Relaxed structures: Pnnm In4Se3(010) on Fm-3m PbF2(110)

1 cell of In4Se3(010) on 2 of PbF2(110), with [001] along [1-10]; the film is strained by +2.0% and −4.7% in the plane and +1.5% along its normal. The learned potential PET-MAD placed the film on the substrate, for up to three pairs of terminations. DFT then relaxed up to 6 Å on each side of the interface, with the rest of the substrate held and the rest of the film rigid, and the same atoms of each slab alone.

The interface (36 F, 24 In, 18 Pb and 18 Se atoms), relaxed in r2SCAN+rVV10:
96
Lattice="4.1675 0 0 0 11.7875 0 0 0 60.48" pbc="T T F"
F 2.086 1.389 7.745
F 2.084 4.497 7.723
Pb 4.15 5.891 7.681
F 2.086 7.282 7.745
F 2.084 10.391 7.723
Pb 4.15 11.785 7.681
F 4.167 1.4 9.585
Pb 2.08 2.947 9.562
F 4.164 4.49 9.58
F 4.167 7.294 9.585
Pb 2.08 8.841 9.562
F 4.164 10.384 9.58
F 2.083 1.457 11.799
F 2.087 4.429 11.792
Pb 4.163 5.891 11.806
F 2.083 7.351 11.799
F 2.087 10.323 11.792
Pb 4.163 11.784 11.806
F 0 1.473 13.864
Pb 2.084 2.947 13.864
F 0 4.42 13.864
F 0 7.367 13.864
Pb 2.084 8.841 13.864
F 0 10.314 13.864
Pb 0 0 15.947
F 2.084 1.473 15.947
F 2.084 4.42 15.947
Pb 0 5.894 15.947
F 2.084 7.367 15.947
F 2.084 10.314 15.947
F 0 1.473 18.031
Pb 2.084 2.947 18.031
F 0 4.42 18.031
F 0 7.367 18.031
Pb 2.084 8.841 18.031
F 0 10.314 18.031
F 2.068 1.448 20.055
F 2.079 4.458 20.062
Pb 4.162 5.906 20.086
F 2.081 7.385 20.147
F 2.078 10.322 20.079
Pb 4.157 11.776 20.082
F 4.144 1.5 22.187
Pb 2.067 2.954 22.224
F 4.159 4.518 22.26
F 0.013 7.304 22.322
Pb 2.078 8.815 22.305
F 4.163 10.346 22.301
F 2.029 1.29 23.966
F 2.096 4.456 24.109
F 2.111 7.253 24.117
Pb 4.134 0.062 24.183
Pb 4.156 5.836 24.206
F 2.044 10.122 24.453
In 1.347 9.074 26.528
Se 0.994 0.121 27.137
In 3.095 0.02 28.772
Se 3.034 9.205 29.432
In 3.033 1.295 31.203
In 0.961 9.263 31.192
Se 3.025 5.87 31.645
Se 0.953 11.685 32.3
In 3.026 3.561 32.779
In 0.939 7.091 32.918
Se 0.942 3.353 34.469
In 3.032 0.364 34.748
Se 3.031 9.306 34.838
In 0.943 5.869 35.419
In 0.948 9.228 36.5
Se 3.027 5.797 37.081
In 3.031 2.941 37.159
Se 0.942 11.744 37.457
In 0.95 7.79 38.867
In 3.025 11.546 39.178
Se 0.946 3.232 39.578
Se 3.032 9.128 40.177
In 0.951 5.644 40.586
In 3.03 1.911 40.893
Se 3.035 5.844 42.306
In 0.946 8.833 42.589
Se 0.946 11.679 42.683
In 3.031 3.329 43.266
In 3.029 11.751 44.343
Se 0.948 3.406 44.925
In 0.945 6.261 45
Se 3.035 9.24 45.3
In 3.037 1.208 46.804
In 0.95 9.476 47.016
Se 3.033 5.961 47.455
Se 0.953 0.044 48.099
In 3.032 3.49 48.345
In 0.95 7.264 48.69
Se 0.948 3.401 50.132
In 0.944 5.965 51.142
In 3.03 2.872 52.423
Se 3.029 5.74 52.742

The strained slab of Pnnm In4Se3(010) alone (24 In and 18 Se atoms), relaxed in r2SCAN+rVV10:
42
Lattice="4.1675 0 0 0 11.7875 0 0 0 40.32" pbc="T T F"
Se 0.941 11.664 7.31
In 0.943 8.809 7.612
In 3.025 0.07 8.911
Se 3.026 9.279 9.884
In 3.026 1.377 11.349
In 0.943 9.368 11.681
Se 3.028 5.91 11.927
Se 0.943 0.045 12.563
In 3.026 3.575 13.043
In 0.945 7.08 13.22
Se 0.942 3.353 14.748
In 3.032 0.364 15.027
Se 3.031 9.305 15.117
In 0.943 5.869 15.699
In 0.947 9.227 16.78
In 3.031 2.94 17.438
Se 3.027 5.796 17.36
Se 0.942 11.743 17.737
In 0.95 7.79 19.146
In 3.025 11.545 19.457
Se 0.946 3.231 19.857
Se 3.032 9.127 20.456
In 0.951 5.644 20.866
In 3.03 1.91 21.172
Se 3.035 5.843 22.585
In 0.946 8.832 22.869
Se 0.946 11.679 22.962
In 3.031 3.328 23.545
In 3.029 11.751 24.622
Se 0.947 3.406 25.205
In 0.945 6.26 25.28
Se 3.035 9.24 25.579
In 3.037 1.207 27.084
In 0.95 9.476 27.295
Se 3.033 5.96 27.734
Se 0.953 0.043 28.378
In 3.032 3.489 28.625
In 0.95 7.263 28.969
Se 0.948 3.4 30.411
In 0.944 5.964 31.422
In 3.03 2.871 32.702
Se 3.029 5.739 33.021
